Relaxed structures: Cmcm YGe3(001) on I4/mcm Zr2Ni(211)

2 cells of YGe3(001) on 2 of Zr2Ni(211), with [100] along [01-1]; the film is strained by +4.4% and −1.9% in the plane and −0.5% along its normal. The learned potential PET-MAD placed the film on the substrate, for up to three pairs of terminations. DFT then relaxed up to 6 Å on each side of the interface, with the rest of the substrate held and the rest of the film rigid, and the same atoms of each slab alone.

The interface (36 Ge, 20 Ni, 12 Y and 40 Zr atoms), relaxed in r2SCAN+rVV10:
108
Lattice="-1.3507 8.1971 0 -10.5181 0 0 0 0 35.84" pbc="T T F"
Zr -7.299 7.164 6.569
Zr -2.04 7.164 6.569
Zr -8.798 1.089 6.886
Zr -3.538 1.089 6.886
Zr -7.115 3.687 6.916
Zr -1.856 3.687 6.916
Zr -10.007 5.96 7.349
Zr -4.748 5.96 7.349
Ni -6.134 1.367 7.416
Ni -0.875 1.367 7.416
Ni -8.697 7.777 8.7
Ni -3.438 7.777 8.7
Zr -9.874 3.397 8.885
Zr -4.615 3.397 8.885
Zr -7.265 5.419 9.259
Zr -2.006 5.419 9.259
Zr -9.944 0.04 9.384
Zr -4.685 0.04 9.384
Zr -7.314 2.175 9.733
Zr -2.055 2.175 9.733
Ni -9.921 5.922 10.009
Ni -4.662 5.922 10.009
Ni -5.957 4.043 11.256
Ni -0.698 4.043 11.256
Zr -8.59 7.836 11.439
Zr -3.331 7.836 11.439
Zr -9.891 1.741 11.864
Zr -4.632 1.741 11.864
Zr -8.588 4.5 11.903
Zr -3.329 4.5 11.903
Zr -11.246 6.6 12.298
Zr -5.987 6.6 12.298
Ni -7.261 2.178 12.515
Ni -2.002 2.178 12.515
Ni -8.593 0.296 13.753
Ni -3.296 0.281 13.755
Zr -5.951 4.11 14.01
Zr -0.702 4.079 14.018
Zr -5.93 0.747 14.371
Zr -0.69 0.714 14.438
Zr -8.616 6.181 14.357
Zr -3.322 6.145 14.47
Zr -8.625 2.886 14.781
Zr -3.353 2.871 14.861
Ni -11.271 6.622 15.119
Ni -5.938 6.622 15.062
Zr -8.617 0.406 16.447
Ni -2.001 4.741 16.361
Ni -7.255 4.798 16.354
Zr -3.231 0.364 16.455
Zr -5.929 2.432 16.845
Zr -0.66 2.364 16.885
Zr -9.923 5.182 16.988
Zr -4.646 5.177 17.118
Zr -7.338 7.381 17.159
Ni -8.454 2.929 17.471
Ni -3.177 2.926 17.726
Zr -2.047 7.171 17.701
Ge -1.74 4.544 18.768
Ge -9.821 7.169 18.811
Ni -4.468 1.101 18.865
Ge -4.974 7.152 18.875
Ge -1.968 1.232 18.964
Ni -9.964 0.932 19.151
Ge -9.82 3.297 19.279
Ge -4.931 3.445 19.287
Y -7.416 5.157 19.471
Y -7.122 1.396 19.619
Ge -6.656 7.641 20.957
Ge -1.03 0.1 21.068
Y -4.03 5.758 21.246
Y -3.457 1.869 21.433
Ge -9.627 4.657 21.394
Ge -9.161 0.634 21.451
Ge -6.19 3.442 21.464
Ge -1.517 4.29 21.491
Ge -1.129 2.174 23.234
Ge -9.261 2.816 23.222
Ge -10.029 6.977 23.211
Ge -5.326 7.756 23.195
Y -6.786 1.121 23.283
Ge -4.594 3.708 23.344
Y -7.464 5.319 23.269
Ge -1.864 6.273 23.281
Ge -0.925 0.226 24.995
Ge -1.601 4.325 24.995
Ge -9 0.548 25.144
Ge -9.675 4.647 25.144
Y -3.425 1.778 25.215
Ge -6.227 3.343 25.2
Y -4.1 5.877 25.215
Ge -6.902 7.441 25.2
Ge -9.306 2.792 27.074
Ge -9.982 6.891 27.074
Ge -4.733 3.649 27.155
Ge -5.409 7.748 27.155
Y -6.777 1.158 27.274
Ge -1.166 2.082 27.285
Y -7.452 5.256 27.274
Ge -1.842 6.181 27.285
Ge -9.248 0.642 28.771
Ge -9.923 4.741 28.771
Ge -1.054 0.056 28.972
Ge -1.729 4.155 28.972
Y -3.52 1.761 29.103
Y -4.195 5.859 29.103
Ge -5.975 3.436 29.271
Ge -6.651 7.535 29.271

The strained slab of Cmcm YGe3(001) alone (36 Ge and 12 Y atoms), relaxed in r2SCAN+rVV10:
48
Lattice="-1.3507 8.1971 0 -10.5181 0 0 0 0 24" pbc="T T F"
Ge -5.59 7.689 6.925
Ge -9.249 2.749 6.986
Ge -3.083 8.015 6.966
Ge -1.196 2.34 7.134
Ge -4.919 3.593 7.071
Y -6.619 1.241 7.238
Y -7.308 5.188 7.27
Ge -9.211 7.006 8.753
Ge -9.121 1.13 8.946
Y -3.471 1.783 9.042
Ge -9.619 4.295 9.006
Y -4.111 5.81 9.081
Ge -6.722 7.462 9.147
Ge -6.19 3.338 9.208
Ge -1.584 4.08 9.191
Ge -0.89 0.182 9.328
Y -6.782 1.115 11.124
Ge -1.225 2.247 11.081
Ge -9.295 2.701 11.125
Ge -4.624 3.65 11.121
Y -7.466 5.198 11.12
Ge -1.868 6.417 11.093
Ge -5.243 7.755 11.103
Ge -9.965 6.788 11.253
Ge -0.929 0.217 12.836
Ge -1.604 4.316 12.836
Ge -9.004 0.539 12.985
Ge -6.231 3.334 13.041
Ge -9.679 4.638 12.985
Ge -6.906 7.432 13.041
Y -3.428 1.769 13.056
Y -4.104 5.868 13.056
Ge -9.31 2.783 14.916
Ge -9.986 6.882 14.916
Ge -4.737 3.64 14.996
Ge -5.413 7.739 14.996
Y -6.78 1.149 15.115
Ge -1.17 2.073 15.126
Y -7.456 5.247 15.115
Ge -1.845 6.172 15.126
Ge -9.252 0.634 16.612
Ge -9.927 4.732 16.612
Ge -1.058 0.047 16.813
Ge -1.733 4.146 16.813
Y -3.524 1.752 16.944
Y -4.199 5.85 16.944
Ge -5.979 3.427 17.112
Ge -6.654 7.526 17.112

The interface (36 Ge, 20 Ni, 12 Y and 40 Zr atoms), relaxed in r2SCAN+rVV10:
108
Lattice="-1.3507 8.1971 0 -10.5181 0 0 0 0 35.84" pbc="T T F"
Ni -8.618 7.766 6.554
Ni -3.359 7.766 6.554
Zr -9.881 3.438 6.736
Zr -4.622 3.438 6.736
Zr -9.904 0.078 7.057
Zr -4.644 0.078 7.057
Zr -7.339 5.47 7.065
Zr -2.08 5.47 7.065
Zr -7.321 2.168 7.464
Zr -2.062 2.168 7.464
Ni -10.013 5.888 7.558
Ni -4.754 5.888 7.558
Ni -5.99 4.052 8.886
Ni -0.731 4.052 8.886
Zr -8.589 7.822 9.093
Zr -3.33 7.822 9.093
Zr -9.879 1.715 9.477
Zr -4.62 1.715 9.477
Zr -8.619 4.481 9.554
Zr -3.36 4.481 9.554
Zr -11.251 6.596 9.935
Zr -5.992 6.596 9.935
Ni -7.258 2.169 10.183
Ni -1.999 2.169 10.183
Ni -8.564 0.291 11.443
Ni -3.305 0.291 11.443
Zr -5.93 4.066 11.66
Zr -0.671 4.066 11.66
Zr -5.934 0.727 12.094
Zr -0.675 0.727 12.094
Zr -8.588 6.166 12.055
Zr -3.329 6.166 12.055
Zr -8.592 2.828 12.489
Zr -3.333 2.828 12.489
Ni -11.214 6.599 12.683
Ni -5.947 6.595 12.71
Ni -7.214 4.702 13.976
Ni -2.003 4.707 14.001
Zr -8.509 0.325 14.176
Zr -3.292 0.274 14.231
Zr -0.733 2.375 14.521
Zr -9.877 5.167 14.545
Zr -5.862 2.374 14.687
Zr -4.593 5.127 14.695
Zr -2.058 7.296 14.934
Zr -7.253 7.249 15.034
Ni -8.476 2.821 15.197
Ni -3.28 2.832 15.37
Ni -4.527 0.915 16.524
Ni -9.718 1.02 16.451
Zr -7.207 4.702 16.724
Zr -2.008 4.813 16.762
Zr -9.757 6.932 16.982
Zr -1.971 1.236 17.227
Zr -10.001 3.426 17.192
Zr -4.691 6.665 17.258
Zr -7.115 1.523 17.416
Ni -1.659 7.392 17.495
Zr -4.535 3.378 17.782
Ni -7.159 7.24 17.873
Ge -4.555 0.731 18.888
Ge -1.817 3.186 19.093
Ge -8.123 3.7 19.204
Ge -6.133 5.313 19.254
Ge -2.856 7.066 19.352
Ge -8.753 7.886 19.511
Y -9.96 1.259 19.553
Y -10.559 5.512 19.683
Ge -5.178 2.428 20.677
Ge -7.55 1.918 21.002
Y -3.523 4.875 21.203
Y -2.775 0.783 21.317
Ge -0.73 3.268 21.386
Ge -1.433 7.358 21.415
Ge -8.409 6.322 21.481
Ge -5.963 6.437 21.54
Ge -5.005 0.391 23.319
Y -9.906 1.463 23.289
Ge -2.293 3.001 23.303
Ge -5.701 4.479 23.295
Y -10.628 5.513 23.326
Ge -2.974 7.071 23.322
Ge -8.094 3.956 23.429
Ge -8.752 8.023 23.405
Ge -5.271 2.352 25.025
Ge -5.946 6.45 25.025
Y -2.772 0.799 25.245
Ge -7.715 2.03 25.174
Ge -0.644 3.334 25.23
Y -3.447 4.898 25.245
Ge -8.39 6.128 25.174
Ge -1.32 7.432 25.23
Ge -8.083 3.884 27.105
Ge -8.759 7.983 27.105
Ge -2.138 3.027 27.185
Ge -2.813 7.125 27.185
Ge -5.03 0.496 27.315
Y -9.938 1.42 27.304
Ge -5.705 4.594 27.315
Y -10.613 5.519 27.304
Ge -7.466 1.935 28.801
Ge -8.142 6.034 28.801
Ge -5.142 2.522 29.002
Ge -5.818 6.62 29.002
Y -2.676 0.817 29.133
Y -3.352 4.916 29.133
Ge -0.896 3.24 29.301
Ge -1.572 7.339 29.301

The interface (36 Ge, 20 Ni, 12 Y and 40 Zr atoms), relaxed in r2SCAN+rVV10:
108
Lattice="-1.3507 8.1971 0 -10.5181 0 0 0 0 38.4" pbc="T T F"
Ni -6.174 1.471 7.378
Ni -0.915 1.471 7.378
Ni -8.63 7.75 8.412
Ni -3.371 7.75 8.412
Zr -9.945 3.38 8.604
Zr -4.686 3.38 8.604
Zr -9.904 0.15 8.927
Zr -4.645 0.15 8.927
Zr -7.317 5.499 8.971
Zr -2.058 5.499 8.971
Ni -9.98 5.9 9.437
Ni -4.721 5.9 9.437
Zr -7.321 2.138 9.454
Zr -2.062 2.138 9.454
Ni -5.995 4.052 10.765
Ni -0.736 4.052 10.765
Zr -8.579 7.776 11.034
Zr -3.32 7.776 11.034
Zr -9.891 1.705 11.437
Zr -4.632 1.705 11.437
Zr -8.627 4.488 11.471
Zr -3.368 4.488 11.471
Zr -11.252 6.577 11.842
Zr -5.993 6.577 11.842
Ni -7.269 2.171 12.13
Ni -2.01 2.171 12.13
Ni -8.564 0.291 13.367
Ni -3.305 0.291 13.367
Zr -5.93 4.066 13.584
Zr -0.671 4.066 13.584
Zr -5.934 0.727 14.018
Zr -0.675 0.727 14.018
Zr -8.588 6.166 13.979
Zr -3.329 6.166 13.979
Zr -8.625 2.833 14.43
Zr -3.35 2.883 14.412
Ni -11.213 6.607 14.64
Ni -5.981 6.612 14.601
Ni -7.276 4.72 15.912
Ni -1.953 4.732 15.875
Zr -3.298 0.332 16.064
Zr -8.559 0.241 16.173
Zr -5.902 2.438 16.4
Zr -4.657 5.269 16.541
Zr -0.651 2.298 16.623
Zr -9.897 5.125 16.6
Zr -7.301 7.196 16.95
Zr -2.043 7.281 16.992
Ni -8.46 2.766 17.137
Ni -3.17 2.901 17.101
Ni -4.357 1.137 18.255
Zr -1.964 4.751 18.498
Ni -9.756 0.751 18.693
Zr -7.191 4.785 18.681
Zr -6.894 1.236 18.87
Zr -4.788 7.116 19.016
Zr -4.488 3.567 19.216
Zr -9.643 3.15 19.33
Zr -10.029 6.574 19.311
Zr -1.836 1.729 19.67
Ge -2.146 7.387 19.864
Ge -4.333 1.323 20.79
Ge -8.554 0.726 20.938
Ge -1.064 4.113 21.054
Ge -5.067 5.423 21.062
Ge -9.022 4.817 21.334
Y -7.402 7.21 21.287
Y -6.778 3.017 21.51
Ge -1.706 6.248 22.232
Ge -1.012 2.028 22.624
Ge -9.888 6.858 22.753
Y -4.12 7.796 22.866
Ge -9.12 2.254 23.021
Y -3.46 3.687 22.957
Ge -5.458 1.13 23.152
Ge -6.281 5.268 23.209
Ge -1.262 4.093 24.947
Ge -0.605 0.097 25.019
Ge -3.902 1.492 25.009
Y -6.841 3.013 25.029
Ge -4.616 5.618 25.004
Y -7.541 7.147 25.016
Ge -8.722 0.554 25.067
Ge -9.391 4.593 25.106
Ge -0.976 2.137 26.707
Ge -1.651 6.236 26.707
Ge -5.603 1.155 26.912
Ge -9.05 2.459 26.856
Y -3.475 3.689 26.927
Ge -6.278 5.254 26.912
Ge -9.726 6.558 26.856
Y -4.151 7.788 26.927
Ge -8.682 0.605 28.787
Ge -9.357 4.703 28.787
Ge -4.109 1.462 28.867
Ge -4.784 5.561 28.867
Y -6.827 3.069 28.986
Ge -1.217 3.993 28.997
Y -7.503 7.167 28.986
Ge -1.892 8.092 28.997
Ge -9.299 2.554 30.483
Ge -9.974 6.652 30.483
Ge -1.105 1.967 30.684
Ge -1.78 6.066 30.684
Y -3.571 3.672 30.815
Y -4.246 7.771 30.815
Ge -5.351 1.249 30.983
Ge -6.026 5.347 30.983
